Relaxed structures: I41/amd ScVO4(101) on P-4m2 AlGaAs2(112) [zincblende (110)]

3 cells of ScVO4(101) on 2 of AlGaAs2(112), with [1-1-1] along [1-10]; the film is strained by +1.2% and −3.6% in the plane and +1.4% along its normal. The learned potential PET-MAD placed the film on the substrate, for up to three pairs of terminations. DFT then relaxed up to 6 Å on each side of the interface, with the rest of the substrate held and the rest of the film rigid, and the same atoms of each slab alone.

The strained slab of I41/amd ScVO4(101) alone (96 O, 24 Sc and 24 V atoms), relaxed in r2SCAN+rVV10:
144
Lattice="5.6511 0 0 0 16.0131 0 0 0 30.24" pbc="T T F"
O 3.846 0.648 6.641
O 0.437 3.801 6.633
O 1.964 5.984 6.644
O 4.205 9.137 6.632
O 0.084 11.317 6.642
O 2.316 14.48 6.631
Sc 4.709 2.409 6.938
Sc 2.825 7.745 6.94
Sc 0.941 13.083 6.933
O 0.856 1.13 7.234
O 4.625 6.468 7.237
O 2.742 11.808 7.236
O 3.129 3.536 7.298
O 1.246 8.871 7.307
O 5.01 14.21 7.273
V 1.734 4.515 7.445
V 5.5 9.851 7.446
V 3.618 15.19 7.438
V 0.738 1.222 8.86
V 4.505 6.56 8.863
V 2.619 11.901 8.862
O 4.966 2.236 8.966
O 3.083 7.575 8.967
O 1.194 12.915 8.961
O 1.567 4.622 9.177
O 5.33 9.963 9.177
O 3.462 15.294 9.173
O 2.152 1.805 9.622
O 4.406 5.039 9.634
O 0.266 7.145 9.627
O 2.519 10.381 9.635
O 4.031 12.485 9.626
O 0.644 15.712 9.629
Sc 3.495 3.27 10.087
Sc 1.611 8.61 10.086
Sc 5.378 13.947 10.088
Sc 2.476 15.996 10.945
Sc 0.589 5.322 10.951
Sc 4.354 10.661 10.95
O 3.851 1.439 11.457
O 5.296 3.554 11.459
O 1.968 6.776 11.459
O 3.412 8.892 11.458
O 0.083 12.115 11.457
O 1.53 14.229 11.458
O 2.416 4.016 11.673
O 0.533 9.354 11.673
O 4.3 14.693 11.672
O 0.963 1.108 12.169
O 4.73 6.445 12.169
O 2.846 11.783 12.169
V 5.216 2.054 12.276
V 3.332 7.392 12.276
V 1.448 12.73 12.276
V 2.264 4.156 13.37
V 0.38 9.493 13.37
V 4.147 14.831 13.37
O 0.861 5.102 13.466
O 4.628 10.44 13.466
O 2.745 15.777 13.466
O 4.988 2.203 13.952
O 3.105 7.541 13.952
O 1.221 12.879 13.952
O 2.133 2.695 14.237
O 3.633 4.739 14.21
O 0.25 8.032 14.237
O 1.75 10.077 14.21
O 4.017 13.37 14.237
O 5.517 15.415 14.21
Sc 1.285 0.842 14.609
Sc 5.052 6.179 14.609
Sc 3.168 11.517 14.609
Sc 3.931 2.965 15.646
Sc 2.047 8.303 15.646
Sc 0.163 13.64 15.646
O 3.073 1.116 16.002
O 5.349 4.407 16.036
O 1.19 6.454 16.002
O 3.466 9.745 16.036
O 4.957 11.792 16.002
O 1.582 15.082 16.036
O 0.223 1.608 16.295
O 3.99 6.946 16.295
O 2.107 12.283 16.295
O 2.463 4.048 16.77
O 0.58 9.386 16.77
O 4.347 14.723 16.77
V 1.065 4.995 16.878
V 4.833 10.332 16.878
V 2.949 15.67 16.878
V 5.648 1.758 17.971
V 3.764 7.096 17.971
V 1.881 12.434 17.971
O 4.245 2.704 18.068
O 2.362 8.042 18.068
O 0.478 13.38 18.068
O 0.838 5.144 18.554
O 4.605 10.481 18.554
O 2.721 15.819 18.554
O 5.538 0.266 18.796
O 1.356 2.369 18.805
O 3.654 5.604 18.796
O 5.123 7.706 18.805
O 1.77 10.941 18.796
O 3.24 13.044 18.805
Sc 2.727 3.827 19.316
Sc 0.844 9.165 19.316
Sc 4.611 14.503 19.316
Sc 1.7 0.547 20.159
Sc 5.468 5.884 20.159
Sc 3.584 11.222 20.159
O 3.053 2.01 20.634
O 4.543 4.116 20.624
O 1.169 7.347 20.634
O 2.66 9.453 20.624
O 4.937 12.685 20.634
O 0.776 14.791 20.624
O 1.727 4.541 21.083
O 5.495 9.879 21.083
O 3.611 15.216 21.083
O 0.24 1.578 21.285
O 4.008 6.915 21.285
O 2.124 12.253 21.285
V 4.466 2.592 21.393
V 2.583 7.929 21.393
V 0.699 13.267 21.393
V 1.59 4.632 22.826
V 5.358 9.97 22.826
V 3.474 15.308 22.826
O 2.089 0.265 23.028
O 4.349 2.679 23.02
O 0.205 5.602 23.028
O 2.465 8.017 23.02
O 3.973 10.94 23.028
O 0.581 13.354 23.02
Sc 0.503 1.399 23.3
Sc 4.27 6.737 23.3
Sc 2.386 12.074 23.3
O 4.773 0.008 23.63
O 1.36 3.161 23.621
O 2.89 5.346 23.63
O 5.127 8.499 23.621
O 1.006 10.684 23.63
O 3.243 13.836 23.621
